Relaxed surfaces of Ca2PN4Li3 (P-3m1)

Miller indices refer to the conventional cell with roughly a = 6.8 Å, c = 5.6 Å. A slab's termination, or an adsorbate's site, needn't be the most stable one. Unless it was free, the lattice is the bulk crystal's, which may come from another functional.

A (20-21) slab (16 Ca, 24 Li, 32 N and 8 P atoms), relaxed in r2SCAN:
80
Lattice="6.6893 0 0 -3.3446 12.6311 0 0 0 24.2319" pbc="T T F"
Li 3.345 10.736 7.55
Li 1.792 4.025 7.597
Li 4.898 4.025 7.597
Ca 0 7.494 7.67
N -1.399 9.487 7.977
N 1.399 9.487 7.977
P 0 10.308 7.977
Ca 1.649 1.233 8.136
Ca 5.04 1.233 8.136
N 0 3.446 8.07
N 0 11.869 8.245
N 3.345 2.95 8.369
N -1.407 5.829 8.446
N 1.407 5.829 8.446
Ca 3.345 7.691 8.388
N 3.345 12.333 8.678
P 0 4.902 8.868
Li 3.345 4.871 9.011
Li -1.778 11.234 9.212
Li 1.778 11.234 9.212
Li 0 2.792 9.896
P 3.345 2.738 10.032
Li -1.606 9.07 10.146
Li 1.606 9.07 10.146
N 1.928 1.842 10.448
N 4.761 1.842 10.448
N 0 4.646 10.564
Ca 0 0.23 10.842
N 3.345 4.21 10.832
Ca -1.59 6.37 10.78
Ca 1.59 6.37 10.78
N 3.345 7.967 10.803
N 0 8.374 10.932
Ca 3.345 0.059 11.011
N -1.374 10.745 11.197
N 1.374 10.745 11.197
Li 1.623 3.517 11.41
Li 5.066 3.517 11.41
Li 3.345 9.892 11.47
P 0 9.858 11.655
P 3.345 7.76 12.577
Li 1.623 1.47 12.822
Li 5.066 1.47 12.822
Li 0 7.726 12.762
N 1.971 6.873 13.035
N 4.719 6.873 13.035
Ca 3.345 4.928 13.221
N 3.345 9.244 13.3
N 3.345 0.777 13.4
Ca 0 4.757 13.39
N 0 9.652 13.429
Ca -1.755 11.249 13.452
Ca 1.755 11.249 13.452
N 0 0.341 13.668
N 1.928 3.145 13.783
N 4.761 3.145 13.783
Li -1.739 8.548 14.086
Li 1.739 8.548 14.086
P 3.345 2.249 14.2
Li 0 2.195 14.336
Li -1.567 6.384 15.02
Li 1.567 6.384 15.02
Li 3.345 0.116 15.221
P 0 0.085 15.364
N 0 5.285 15.554
Ca 0 9.927 15.844
N -1.938 11.789 15.786
N 1.938 11.789 15.786
N 3.345 2.037 15.863
N 3.345 5.75 15.987
Ca 1.649 3.754 16.096
Ca 5.04 3.754 16.096
N 0 1.541 16.162
P 3.345 7.31 16.254
N -1.946 8.131 16.255
N 1.946 8.131 16.255
Li 1.792 0.962 16.635
Li 4.898 0.962 16.635
Ca 3.345 10.124 16.561
Li 0 6.883 16.682
